Relaxed structures from a DFT study of N on Se's site beside a vacancy of Se in the same plane in free-standing monolayer 2H-MoSe2

They can include metastable forms and reference structures, such as a clean host or a free molecule. Learned potentials proposed many of the starting structures, and made any amorphous part.

A slab (Mo36NSe70, charge -1), relaxed in r2SCAN+rVV10:
107
Lattice="19.822 0 0 -9.911 17.1663 0 0 0 19" pbc="T T F"
Se -0.012 1.882 7.636
Se -1.662 4.73 7.827
Se 3.312 1.912 7.939
Se 16.533 1.913 7.916
Se 1.626 4.788 7.912
Se 6.608 1.914 8.019
Se 9.916 1.913 8.038
Se 13.226 1.915 8.013
Se 4.942 4.78 8.015
Se 8.255 4.772 8.049
Se 11.567 4.774 8.037
Se 14.878 4.79 7.968
Se -3.315 7.609 7.958
Se 0.007 7.607 7.951
Se 3.298 7.62 8.026
Se 13.21 7.63 8.031
Se -4.958 10.483 8.025
Se -1.65 10.493 8.005
Se 1.656 10.481 8.028
Se 11.56 10.487 8.045
Se -6.609 13.346 8.021
Se 3.31 13.35 8.043
Se 9.906 13.343 8.023
Se -3.301 13.35 8.023
Se 0.008 13.352 8.03
Se 6.609 13.353 8.039
Se -8.266 16.204 7.962
Se -4.945 16.207 7.995
Se -1.644 16.215 8.028
Se 1.66 16.216 8.034
Se 4.963 16.215 8.01
Se 8.263 16.209 7.969
Se 6.6 7.629 8.054
Se 9.907 7.628 8.056
Se 4.954 10.486 8.053
Se 8.253 10.487 8.055
Mo -0.002 0.155 9.536
Mo -1.483 2.819 9.459
Mo 1.51 2.812 9.48
Mo -0.107 5.659 9.528
Mo 3.287 0.013 9.612
Mo 16.553 0.035 9.623
Mo 4.922 2.867 9.647
Mo 14.921 2.899 9.616
Mo -3.198 5.686 9.551
Mo -1.652 8.542 9.617
Mo 6.598 0.003 9.67
Mo 9.917 0.003 9.689
Mo 13.239 0.013 9.676
Mo 8.252 2.858 9.693
Mo 11.584 2.864 9.686
Mo 3.253 5.694 9.65
Mo 6.585 5.714 9.699
Mo 9.917 5.718 9.706
Mo 13.245 5.723 9.673
Mo 1.628 8.548 9.663
Mo -4.936 8.559 9.668
Mo 4.937 8.57 9.704
Mo 8.253 8.58 9.714
Mo 11.569 8.581 9.703
Mo -6.603 11.445 9.689
Mo -3.301 11.434 9.673
Mo -0.001 11.432 9.676
Mo 3.297 11.437 9.699
Mo 9.911 11.45 9.7
Mo 6.606 11.452 9.708
Mo -4.96 14.312 9.67
Mo -1.65 14.304 9.682
Mo 1.657 14.308 9.692
Mo 4.967 14.323 9.689
Mo 8.275 14.331 9.669
Mo 11.552 14.32 9.658
N -0.032 1.967 10.44
Se 3.159 1.937 11.234
Se 16.698 2.029 11.205
Se 1.455 4.653 11.22
Se 6.562 1.91 11.326
Se 9.922 1.911 11.343
Se 13.289 1.937 11.31
Se 4.888 4.747 11.324
Se 11.602 4.765 11.346
Se 15.009 4.775 11.271
Se -3.233 7.529 11.281
Se -0.065 7.497 11.262
Se 3.254 7.581 11.332
Se 13.246 7.616 11.34
Se -1.651 10.439 11.306
Se -4.938 10.467 11.333
Se 1.63 10.452 11.335
Se -3.309 13.348 11.329
Se -0.002 13.341 11.337
Se -6.618 13.377 11.329
Se 3.311 13.36 11.347
Se 6.627 13.389 11.345
Se 9.917 13.386 11.335
Se -4.994 16.238 11.307
Se -1.661 16.217 11.334
Se 1.673 16.226 11.339
Se -8.32 16.31 11.256
Se 5.01 16.262 11.319
Se 8.327 16.326 11.272
Se 8.247 4.76 11.354
Se 6.587 7.617 11.362
Se 9.917 7.625 11.364
Se 4.944 10.486 11.359
Se 8.259 10.499 11.364
Se 11.572 10.497 11.354

A slab (Mo36NSe70, charge -1, net moment 2 μB), relaxed in r2SCAN+rVV10:
107
Lattice="19.822 0 0 -9.911 17.1663 0 0 0 19" pbc="T T F"
Se -0.01 1.872 7.638
Se 3.319 1.904 7.932
Se 16.522 1.905 7.909
Se -1.659 4.755 7.902
Se 1.692 4.77 7.853
Se 14.829 4.772 7.933
Se -3.316 7.648 7.941
Se 0.008 7.659 7.916
Se 6.614 1.909 8.017
Se 9.912 1.91 8.038
Se 13.217 1.909 8.014
Se 4.969 4.774 7.999
Se 8.26 4.768 8.046
Se 11.551 4.769 8.034
Se 3.309 7.626 8.008
Se 6.609 7.628 8.045
Se 13.205 7.63 8.026
Se -4.961 10.496 8.02
Se -1.65 10.499 8.009
Se 1.66 10.498 8.017
Se 4.959 10.488 8.045
Se 11.559 10.488 8.043
Se -6.608 13.349 8.021
Se 6.611 13.35 8.033
Se 9.908 13.341 8.018
Se -3.3 13.354 8.025
Se 0.005 13.356 8.031
Se 3.308 13.351 8.039
Se -8.263 16.2 7.959
Se -4.941 16.206 7.994
Se -1.644 16.214 8.031
Se 1.653 16.213 8.033
Se 4.951 16.207 8
Se 8.261 16.208 7.966
Se 9.905 7.627 8.052
Se 8.256 10.486 8.052
Mo 0.008 0.151 9.54
Mo -1.482 2.782 9.47
Mo 1.523 2.814 9.468
Mo 0.037 5.681 9.476
Mo 16.497 5.698 9.532
Mo 3.29 0.009 9.609
Mo 16.537 0.022 9.615
Mo 4.929 2.864 9.638
Mo 14.911 2.891 9.617
Mo 3.275 5.681 9.625
Mo -1.65 8.551 9.619
Mo 1.635 8.564 9.64
Mo 6.597 0.002 9.672
Mo 9.915 0.003 9.692
Mo 13.233 0.004 9.672
Mo 8.252 2.857 9.693
Mo 11.574 2.862 9.686
Mo 6.594 5.714 9.691
Mo 9.912 5.718 9.705
Mo 13.231 5.709 9.667
Mo -4.941 8.573 9.656
Mo 4.945 8.57 9.69
Mo 8.255 8.579 9.71
Mo 11.564 8.58 9.698
Mo -6.606 11.448 9.687
Mo -3.303 11.44 9.674
Mo 0.002 11.438 9.674
Mo 3.301 11.439 9.692
Mo 6.607 11.45 9.702
Mo 9.911 11.45 9.697
Mo -4.959 14.315 9.672
Mo -1.651 14.305 9.686
Mo 1.655 14.308 9.692
Mo 4.966 14.319 9.683
Mo 8.276 14.328 9.664
Mo 11.55 14.319 9.657
N -0.024 1.952 10.445
Se 3.163 1.935 11.225
Se 16.685 1.996 11.193
Se 1.51 4.653 11.217
Se -0.029 7.5 11.234
Se 6.56 1.911 11.325
Se 9.918 1.91 11.347
Se 13.279 1.926 11.307
Se 4.899 4.747 11.313
Se 11.59 4.765 11.344
Se 14.959 4.759 11.286
Se -3.262 7.538 11.262
Se 3.258 7.577 11.303
Se 13.244 7.616 11.326
Se -1.649 10.444 11.306
Se -4.943 10.472 11.33
Se 1.637 10.452 11.326
Se -3.311 13.35 11.333
Se -0.001 13.342 11.341
Se -6.619 13.379 11.328
Se 3.313 13.356 11.343
Se 6.628 13.386 11.339
Se 9.916 13.385 11.333
Se -4.995 16.239 11.309
Se -1.663 16.218 11.338
Se 1.67 16.223 11.341
Se -8.313 16.306 11.256
Se 5.001 16.251 11.314
Se 8.321 16.319 11.262
Se 8.246 4.76 11.353
Se 6.588 7.617 11.356
Se 9.916 7.626 11.362
Se 4.947 10.481 11.35
Se 8.259 10.498 11.36
Se 11.571 10.495 11.351

A slab (Mo36NSe70, charge -1), relaxed in HSE06:
107
Lattice="19.6876 0 0 -9.8438 17.05 0 0 0 19" pbc="T T F"
Se -0.013 1.865 7.64
Se -1.647 4.695 7.825
Se 3.29 1.899 7.939
Se 16.419 1.896 7.91
Se 1.617 4.76 7.907
Se 0.011 7.558 7.948
Se 6.565 1.903 8.025
Se 9.847 1.903 8.045
Se 13.132 1.902 8.013
Se 11.487 4.745 8.044
Se 4.914 4.751 8.018
Se 14.776 4.761 7.968
Se -3.293 7.554 7.959
Se 3.282 7.572 8.03
Se 13.118 7.58 8.036
Se -4.925 10.411 8.031
Se -1.638 10.425 8.007
Se 1.648 10.412 8.033
Se 9.841 13.247 8.027
Se -6.564 13.254 8.027
Se -3.278 13.261 8.028
Se 0.008 13.263 8.036
Se 3.288 13.257 8.05
Se 6.566 13.259 8.044
Se -8.209 16.09 7.963
Se -4.91 16.098 7.999
Se -1.633 16.107 8.035
Se 1.647 16.106 8.039
Se 4.925 16.101 8.01
Se 8.207 16.096 7.965
Se 8.201 4.743 8.058
Se 6.559 7.58 8.063
Se 9.839 7.579 8.067
Se 4.924 10.415 8.061
Se 8.199 10.414 8.065
Se 11.481 10.415 8.054
Mo -1.473 2.794 9.448
Mo -0.004 0.15 9.526
Mo 1.499 2.797 9.471
Mo -3.173 5.643 9.542
Mo -0.103 5.624 9.515
Mo 3.264 0.013 9.608
Mo 16.438 0.03 9.611
Mo 4.888 2.851 9.642
Mo 14.817 2.881 9.605
Mo 3.234 5.656 9.643
Mo -1.639 8.484 9.608
Mo 6.551 0.004 9.668
Mo 9.85 0.006 9.688
Mo 13.15 0.013 9.67
Mo 8.196 2.842 9.693
Mo 11.505 2.847 9.683
Mo 6.542 5.678 9.699
Mo 9.85 5.682 9.709
Mo 13.156 5.687 9.67
Mo -4.902 8.498 9.663
Mo 1.619 8.49 9.658
Mo 4.906 8.513 9.704
Mo 8.199 8.523 9.718
Mo 11.492 8.524 9.705
Mo -6.557 11.366 9.689
Mo -3.278 11.356 9.669
Mo 0 11.355 9.673
Mo 3.276 11.359 9.699
Mo 6.563 11.374 9.709
Mo 9.844 11.372 9.702
Mo -4.927 14.216 9.668
Mo -1.639 14.208 9.68
Mo 1.646 14.211 9.69
Mo 4.934 14.225 9.686
Mo 8.222 14.233 9.664
Mo 11.472 14.221 9.655
N -0.037 1.961 10.424
Se 3.133 1.927 11.219
Se 16.578 2.009 11.186
Se 1.448 4.626 11.203
Se -0.066 7.444 11.246
Se -8.266 16.201 11.243
Se 6.514 1.9 11.316
Se 9.855 1.901 11.335
Se 13.202 1.925 11.296
Se 4.854 4.716 11.314
Se 8.191 4.73 11.348
Se 11.526 4.734 11.337
Se 14.91 4.74 11.256
Se -3.206 7.473 11.266
Se 3.232 7.528 11.321
Se 13.16 7.564 11.333
Se -4.902 10.393 11.322
Se -1.64 10.365 11.293
Se 1.619 10.379 11.325
Se 11.496 10.427 11.349
Se -6.574 13.288 11.32
Se -3.288 13.257 11.319
Se -0.002 13.25 11.328
Se 3.291 13.27 11.339
Se 6.585 13.301 11.335
Se 9.85 13.297 11.327
Se -4.964 16.13 11.297
Se -1.651 16.109 11.325
Se 1.663 16.118 11.329
Se 4.977 16.153 11.305
Se 8.269 16.217 11.256
Se 6.542 7.566 11.358
Se 9.852 7.574 11.36
Se 4.912 10.415 11.353
Se 8.204 10.429 11.36

A slab (Mo36NSe70, charge -2, net moment 1 μB), relaxed in r2SCAN+rVV10:
107
Lattice="19.822 0 0 -9.911 17.1663 0 0 0 19" pbc="T T F"
Se 0.032 1.862 7.607
Se -1.648 4.734 7.827
Se 16.511 1.889 7.892
Se 1.627 4.769 7.934
Se 0.013 7.657 7.935
Se 3.311 1.914 7.959
Se 6.608 1.916 8.05
Se 13.223 1.914 8.034
Se 4.942 4.779 8.043
Se 14.882 4.786 7.98
Se -3.309 7.618 7.971
Se 3.297 7.62 8.047
Se -4.955 10.484 8.043
Se -1.649 10.515 8.017
Se 1.659 10.497 8.048
Se -6.603 13.34 8.037
Se 9.907 13.328 8.037
Se -3.299 13.36 8.043
Se -8.258 16.188 7.965
Se -4.944 16.211 8.016
Se 4.953 16.207 8.025
Se 8.26 16.193 7.968
Se 9.913 1.915 8.069
Se 8.254 4.771 8.084
Se 11.566 4.771 8.065
Se 6.599 7.625 8.087
Se 9.906 7.622 8.088
Se 13.213 7.624 8.053
Se 4.952 10.483 8.079
Se 8.251 10.477 8.083
Se 11.562 10.478 8.07
Se 6.603 13.342 8.056
Se 0.008 13.365 8.053
Se 3.307 13.352 8.067
Se -1.645 16.222 8.056
Se 1.656 16.219 8.059
Mo -1.525 2.776 9.412
Mo -0.001 0.149 9.522
Mo 1.495 2.774 9.502
Mo -0.114 5.739 9.512
Mo 3.284 0.013 9.626
Mo 16.544 0.039 9.623
Mo 14.935 2.884 9.627
Mo -3.188 5.682 9.557
Mo -1.645 8.567 9.625
Mo 6.595 0.004 9.698
Mo 9.917 0.006 9.718
Mo 13.238 0.01 9.696
Mo 4.921 2.865 9.675
Mo 8.251 2.857 9.726
Mo 11.585 2.863 9.712
Mo 3.247 5.693 9.668
Mo 6.582 5.712 9.731
Mo 9.919 5.714 9.738
Mo 13.252 5.715 9.692
Mo -4.931 8.559 9.682
Mo 1.623 8.564 9.675
Mo 4.932 8.57 9.73
Mo 8.253 8.575 9.745
Mo 11.574 8.574 9.728
Mo -6.598 11.442 9.709
Mo -3.3 11.444 9.69
Mo -0.001 11.446 9.695
Mo 3.297 11.442 9.723
Mo 6.603 11.448 9.732
Mo 9.912 11.442 9.722
Mo -4.96 14.314 9.69
Mo -1.651 14.31 9.706
Mo 1.656 14.313 9.717
Mo 4.966 14.321 9.709
Mo 8.272 14.315 9.678
Mo 11.553 14.305 9.669
N -0.042 1.922 10.43
Se 16.709 2.025 11.233
Se 1.42 4.661 11.208
Se 3.153 1.934 11.259
Se 13.302 1.936 11.326
Se 4.875 4.746 11.35
Se 15.031 4.764 11.281
Se -3.219 7.528 11.286
Se -0.071 7.526 11.285
Se 3.239 7.579 11.347
Se -4.932 10.465 11.349
Se -1.653 10.451 11.321
Se -6.619 13.376 11.347
Se 9.915 13.384 11.348
Se -5.006 16.239 11.327
Se -8.333 16.303 11.259
Se 5.019 16.267 11.332
Se 8.326 16.325 11.264
Se 6.556 1.909 11.355
Se 9.925 1.912 11.373
Se 8.245 4.759 11.386
Se 11.613 4.763 11.372
Se 6.581 7.616 11.392
Se 9.922 7.622 11.393
Se 13.26 7.609 11.359
Se 1.627 10.458 11.354
Se 4.94 10.485 11.384
Se 8.259 10.497 11.389
Se 11.577 10.494 11.375
Se -0.003 13.347 11.362
Se -3.313 13.353 11.35
Se 3.313 13.364 11.371
Se 6.629 13.39 11.364
Se -1.664 16.22 11.362
Se 1.676 16.23 11.365

A slab (Mo36NSe70, charge -2, net moment 3 μB), relaxed in r2SCAN+rVV10:
107
Lattice="19.822 0 0 -9.911 17.1663 0 0 0 19" pbc="T T F"
Se 0.051 1.853 7.61
Se 16.5 1.886 7.896
Se 1.685 4.747 7.91
Se -1.659 4.761 7.943
Se 14.816 4.764 7.945
Se -3.318 7.677 7.943
Se 0.013 7.681 7.932
Se 3.325 1.905 7.965
Se 13.218 1.906 8.044
Se 4.962 4.772 8.04
Se 3.301 7.618 8.048
Se 13.203 7.628 8.045
Se -4.96 10.506 8.035
Se -1.647 10.515 8.029
Se 1.661 10.505 8.049
Se -6.6 13.346 8.033
Se 9.906 13.328 8.029
Se -3.294 13.362 8.046
Se -8.245 16.18 7.958
Se -4.934 16.207 8.016
Se 4.95 16.205 8.026
Se 8.262 16.195 7.97
Se 6.616 1.908 8.051
Se 9.912 1.907 8.073
Se 8.253 4.765 8.083
Se 11.543 4.763 8.059
Se 6.6 7.623 8.083
Se 9.899 7.622 8.081
Se 4.951 10.482 8.078
Se 8.248 10.478 8.079
Se 11.558 10.483 8.061
Se 6.601 13.342 8.052
Se 0.009 13.364 8.06
Se 3.306 13.353 8.071
Se -1.64 16.218 8.063
Se 1.654 16.215 8.065
Mo -1.504 2.723 9.418
Mo 0.022 0.141 9.521
Mo 1.513 2.769 9.512
Mo 0.021 5.732 9.505
Mo 16.474 5.74 9.531
Mo 3.294 0.001 9.627
Mo 16.539 0.038 9.623
Mo 14.926 2.882 9.636
Mo -1.65 8.568 9.636
Mo 6.6 0 9.703
Mo 9.918 0.002 9.726
Mo 13.235 0.003 9.701
Mo 4.937 2.861 9.677
Mo 8.253 2.852 9.729
Mo 11.576 2.861 9.716
Mo 3.269 5.678 9.667
Mo 6.589 5.712 9.73
Mo 9.911 5.715 9.735
Mo 13.227 5.704 9.683
Mo -4.939 8.585 9.669
Mo 1.626 8.574 9.674
Mo 4.937 8.568 9.727
Mo 8.251 8.575 9.74
Mo 11.564 8.579 9.718
Mo -6.604 11.449 9.703
Mo -3.304 11.45 9.692
Mo 0.002 11.449 9.702
Mo 3.3 11.443 9.725
Mo 6.602 11.448 9.729
Mo 9.91 11.444 9.715
Mo -4.956 14.314 9.691
Mo -1.649 14.308 9.714
Mo 1.656 14.312 9.724
Mo 4.968 14.32 9.71
Mo 8.273 14.311 9.673
Mo 11.554 14.303 9.665
N -0.009 1.891 10.448
Se 16.713 2.009 11.24
Se 1.481 4.643 11.237
Se 3.173 1.92 11.26
Se 13.294 1.93 11.331
Se 14.97 4.765 11.293
Se -0.043 7.527 11.276
Se -3.265 7.555 11.279
Se 3.246 7.576 11.339
Se 13.25 7.615 11.339
Se -4.944 10.477 11.346
Se -1.654 10.454 11.327
Se -6.621 13.377 11.344
Se 9.915 13.382 11.344
Se -5 16.234 11.332
Se -8.323 16.293 11.262
Se 5.02 16.261 11.335
Se 8.333 16.319 11.255
Se 6.564 1.904 11.362
Se 9.924 1.909 11.381
Se 4.894 4.742 11.352
Se 8.247 4.758 11.387
Se 11.596 4.764 11.371
Se 6.584 7.617 11.39
Se 9.919 7.626 11.388
Se 1.634 10.462 11.359
Se 4.944 10.483 11.383
Se 8.259 10.498 11.383
Se 11.572 10.495 11.368
Se -0.001 13.347 11.371
Se -3.313 13.353 11.356
Se 3.317 13.363 11.374
Se 6.632 13.388 11.362
Se -1.662 16.217 11.369
Se 1.677 16.226 11.374

A slab (Mo36NSe70, charge -2, net moment 1 μB), relaxed in HSE06:
107
Lattice="19.6876 0 0 -9.8438 17.05 0 0 0 19" pbc="T T F"
Se 0.035 1.847 7.623
Se -1.633 4.704 7.846
Se 16.398 1.874 7.898
Se 1.629 4.727 7.932
Se 0.014 7.612 7.932
Se 3.287 1.898 7.967
Se 13.132 1.899 8.037
Se 4.916 4.745 8.041
Se 14.772 4.749 7.975
Se -3.289 7.572 7.967
Se 3.278 7.568 8.045
Se -4.924 10.416 8.043
Se -1.639 10.444 8.019
Se 1.649 10.429 8.046
Se 9.84 13.239 8.04
Se -6.56 13.252 8.041
Se -3.278 13.27 8.045
Se -8.199 16.079 7.97
Se -4.91 16.1 8.02
Se 4.919 16.097 8.028
Se 8.204 16.085 7.975
Se 6.563 1.901 8.051
Se 9.846 1.901 8.069
Se 8.2 4.738 8.083
Se 11.486 4.738 8.064
Se 6.556 7.574 8.084
Se 9.839 7.572 8.086
Se 13.121 7.573 8.052
Se 4.92 10.413 8.078
Se 8.196 10.407 8.083
Se 11.483 10.409 8.07
Se 0.007 13.274 8.054
Se 3.285 13.263 8.068
Se 6.56 13.253 8.058
Se -1.634 16.111 8.058
Se 1.644 16.108 8.06
Mo -1.518 2.748 9.418
Mo 0.001 0.143 9.522
Mo 1.486 2.753 9.507
Mo -3.191 5.649 9.546
Mo -0.084 5.705 9.502
Mo 3.266 0.009 9.626
Mo 16.429 0.036 9.623
Mo 14.83 2.865 9.623
Mo -1.637 8.508 9.619
Mo 6.551 0.003 9.694
Mo 9.85 0.005 9.712
Mo 13.147 0.008 9.691
Mo 4.892 2.848 9.67
Mo 8.196 2.838 9.719
Mo 11.505 2.844 9.705
Mo 3.236 5.653 9.658
Mo 6.542 5.675 9.722
Mo 9.852 5.677 9.729
Mo 13.16 5.676 9.683
Mo -4.9 8.504 9.673
Mo 1.614 8.508 9.665
Mo 4.901 8.513 9.72
Mo 8.198 8.518 9.736
Mo 11.494 8.517 9.72
Mo -6.555 11.364 9.703
Mo -3.279 11.367 9.684
Mo -0.001 11.368 9.688
Mo 3.276 11.365 9.715
Mo 6.559 11.37 9.725
Mo 9.844 11.365 9.716
Mo -4.926 14.217 9.686
Mo -1.64 14.212 9.701
Mo 1.644 14.215 9.711
Mo 4.933 14.223 9.703
Mo 8.218 14.218 9.675
Mo 11.473 14.209 9.666
N -0.041 1.905 10.429
Se 16.584 2.004 11.23
Se 1.432 4.633 11.2
Se 3.138 1.92 11.251
Se 6.514 1.897 11.343
Se 13.209 1.922 11.313
Se 4.849 4.716 11.335
Se 14.919 4.731 11.271
Se -3.203 7.48 11.27
Se -0.064 7.48 11.269
Se 3.221 7.528 11.329
Se 13.168 7.559 11.342
Se -4.9 10.394 11.335
Se -1.642 10.379 11.307
Se 1.618 10.387 11.338
Se -6.575 13.284 11.335
Se -3.29 13.261 11.338
Se -0.003 13.255 11.348
Se 9.848 13.291 11.337
Se -4.968 16.127 11.318
Se -1.652 16.109 11.349
Se -8.274 16.191 11.252
Se 4.982 16.153 11.321
Se 8.27 16.213 11.257
Se 9.858 1.899 11.359
Se 8.192 4.728 11.371
Se 11.533 4.731 11.356
Se 6.538 7.565 11.375
Se 9.854 7.571 11.377
Se 4.908 10.413 11.369
Se 8.203 10.425 11.374
Se 11.497 10.422 11.361
Se 3.291 13.272 11.357
Se 6.585 13.298 11.351
Se 1.664 16.118 11.353

A slab (Mo36NSe70, charge +1), relaxed in rev-vdW-DF2:
107
Lattice="19.8217 0 0 -9.9108 17.1661 0 0 0 19" pbc="T T F"
Se -0.017 1.897 7.618
Se -1.668 4.78 7.769
Se 3.322 1.907 7.927
Se 16.527 1.909 7.897
Se 1.641 4.807 7.888
Se 14.87 4.796 7.932
Se -3.324 7.623 7.923
Se 0.014 7.626 7.909
Se -8.253 16.197 7.95
Se 6.618 1.915 8.006
Se 9.915 1.92 8.023
Se 13.221 1.919 8.003
Se 4.943 4.784 8.009
Se 8.255 4.778 8.034
Se 11.56 4.777 8.019
Se 3.307 7.634 8.003
Se 6.605 7.629 8.036
Se 9.902 7.629 8.036
Se 13.202 7.628 8.003
Se -4.962 10.487 7.994
Se -1.648 10.498 7.977
Se 1.66 10.492 8
Se 4.957 10.485 8.032
Se 8.253 10.484 8.035
Se 11.554 10.485 8.022
Se -6.601 13.341 8.001
Se -3.296 13.35 7.998
Se 3.306 13.348 8.023
Se 6.603 13.344 8.023
Se 9.903 13.342 8.003
Se 0.008 13.356 8.007
Se -4.934 16.204 7.975
Se -1.64 16.218 8.01
Se 1.654 16.218 8.014
Se 4.945 16.206 7.988
Se 8.25 16.208 7.966
Mo -1.527 2.894 9.438
Mo 0.006 0.141 9.548
Mo 1.509 2.81 9.482
Mo -3.224 5.684 9.529
Mo -0.093 5.663 9.5
Mo 3.298 0.01 9.612
Mo 16.527 0.036 9.625
Mo 14.946 2.888 9.61
Mo -1.65 8.537 9.597
Mo 6.601 0.003 9.669
Mo 9.918 0.009 9.689
Mo 13.233 0.012 9.673
Mo 4.929 2.858 9.65
Mo 8.255 2.866 9.696
Mo 11.58 2.872 9.688
Mo 3.239 5.71 9.652
Mo 6.586 5.719 9.703
Mo 9.916 5.722 9.707
Mo 13.248 5.719 9.668
Mo -4.943 8.565 9.653
Mo 1.63 8.56 9.65
Mo 4.942 8.571 9.701
Mo 8.254 8.582 9.714
Mo 11.566 8.579 9.696
Mo -6.604 11.439 9.681
Mo -3.303 11.431 9.662
Mo 0 11.434 9.667
Mo 3.299 11.437 9.695
Mo 6.606 11.445 9.706
Mo 9.908 11.451 9.696
Mo -8.265 14.314 9.653
Mo -4.953 14.309 9.665
Mo -1.649 14.304 9.677
Mo 1.655 14.309 9.688
Mo 4.962 14.319 9.687
Mo 8.264 14.333 9.668
N -0.049 1.962 10.36
Se 3.176 1.93 11.245
Se 16.7 2.019 11.219
Se 1.448 4.671 11.217
Se 6.573 1.907 11.344
Se 13.29 1.939 11.319
Se 4.887 4.749 11.338
Se 15.008 4.773 11.277
Se -3.244 7.532 11.264
Se -0.057 7.504 11.253
Se 3.253 7.6 11.342
Se 13.245 7.619 11.347
Se -1.652 10.433 11.309
Se -4.939 10.466 11.339
Se 1.629 10.458 11.345
Se -3.305 13.341 11.339
Se -0.004 13.339 11.349
Se -6.609 13.367 11.337
Se 9.917 13.383 11.348
Se -4.983 16.229 11.325
Se -1.658 16.215 11.349
Se -8.3 16.289 11.261
Se 4.989 16.253 11.339
Se 8.3 16.314 11.274
Se 9.923 1.915 11.363
Se 8.249 4.766 11.375
Se 11.602 4.772 11.361
Se 6.59 7.621 11.382
Se 9.918 7.629 11.38
Se 4.944 10.484 11.375
Se 8.26 10.498 11.381
Se 11.572 10.495 11.364
Se 3.306 13.356 11.361
Se 6.618 13.379 11.358
Se 1.669 16.226 11.355

A slab (Mo36NSe70, net moment 1 μB), relaxed in rev-vdW-DF2:
107
Lattice="19.8217 0 0 -9.9108 17.1661 0 0 0 19" pbc="T T F"
Se -0.013 1.888 7.618
Se -1.664 4.759 7.783
Se 3.319 1.908 7.92
Se 16.529 1.909 7.893
Se 1.636 4.798 7.885
Se 14.873 4.792 7.938
Se -3.32 7.617 7.929
Se 0.013 7.619 7.918
Se -8.258 16.198 7.944
Se 6.614 1.915 8.005
Se 9.915 1.918 8.024
Se 13.222 1.916 7.999
Se 4.944 4.783 8.003
Se 8.255 4.776 8.036
Se 11.562 4.776 8.021
Se 3.304 7.627 8.007
Se 6.603 7.629 8.039
Se 9.903 7.629 8.04
Se 13.206 7.629 8.008
Se -4.961 10.485 8.001
Se -1.648 10.496 7.982
Se 1.66 10.488 8.006
Se 4.957 10.485 8.037
Se 8.253 10.484 8.039
Se 11.557 10.485 8.026
Se -6.605 13.343 8.001
Se -3.298 13.35 8.002
Se 3.309 13.349 8.026
Se 6.606 13.346 8.022
Se 9.905 13.341 8.003
Se 0.009 13.355 8.011
Se -4.938 16.205 7.975
Se -1.641 16.217 8.011
Se 1.657 16.217 8.017
Se 4.953 16.209 7.989
Se 8.255 16.206 7.954
Mo -1.508 2.859 9.441
Mo 0.001 0.143 9.536
Mo 1.514 2.813 9.475
Mo -3.213 5.685 9.536
Mo -0.097 5.661 9.507
Mo 3.292 0.011 9.608
Mo 16.541 0.035 9.619
Mo 4.923 2.862 9.647
Mo 14.934 2.891 9.61
Mo 3.244 5.699 9.649
Mo -1.65 8.538 9.603
Mo 6.6 0.003 9.669
Mo 9.918 0.007 9.689
Mo 13.237 0.012 9.673
Mo 8.253 2.863 9.695
Mo 11.583 2.87 9.686
Mo 6.585 5.717 9.702
Mo 9.916 5.72 9.708
Mo 13.247 5.72 9.669
Mo -4.939 8.561 9.657
Mo 1.629 8.555 9.654
Mo 4.939 8.571 9.703
Mo 8.253 8.581 9.716
Mo 11.568 8.58 9.7
Mo -6.603 11.442 9.684
Mo -3.302 11.432 9.666
Mo 0.001 11.433 9.671
Mo 3.298 11.437 9.698
Mo 6.607 11.449 9.708
Mo 9.91 11.45 9.698
Mo -8.267 14.318 9.653
Mo -4.957 14.31 9.666
Mo -1.65 14.304 9.679
Mo 1.657 14.309 9.691
Mo 4.965 14.321 9.688
Mo 8.27 14.331 9.666
N -0.04 1.964 10.398
Se 3.165 1.932 11.244
Se 16.7 2.023 11.216
Se 1.45 4.66 11.222
Se 6.565 1.909 11.341
Se 13.292 1.938 11.32
Se 4.885 4.747 11.338
Se 15.009 4.772 11.278
Se -3.238 7.53 11.276
Se -0.059 7.498 11.26
Se 3.252 7.588 11.343
Se -1.651 10.433 11.312
Se -4.938 10.466 11.341
Se 1.63 10.454 11.347
Se -3.308 13.344 11.34
Se -6.614 13.373 11.339
Se 9.917 13.386 11.348
Se -4.99 16.234 11.321
Se -1.66 16.216 11.349
Se -8.31 16.3 11.263
Se 5.002 16.259 11.334
Se 8.313 16.32 11.277
Se 9.923 1.914 11.361
Se 8.247 4.764 11.373
Se 11.604 4.769 11.361
Se 6.587 7.618 11.382
Se 9.919 7.627 11.381
Se 13.248 7.617 11.35
Se 4.944 10.485 11.376
Se 8.261 10.499 11.381
Se 11.572 10.496 11.367
Se -0.002 13.34 11.351
Se 3.31 13.358 11.362
Se 6.625 13.386 11.359
Se 1.672 16.227 11.355
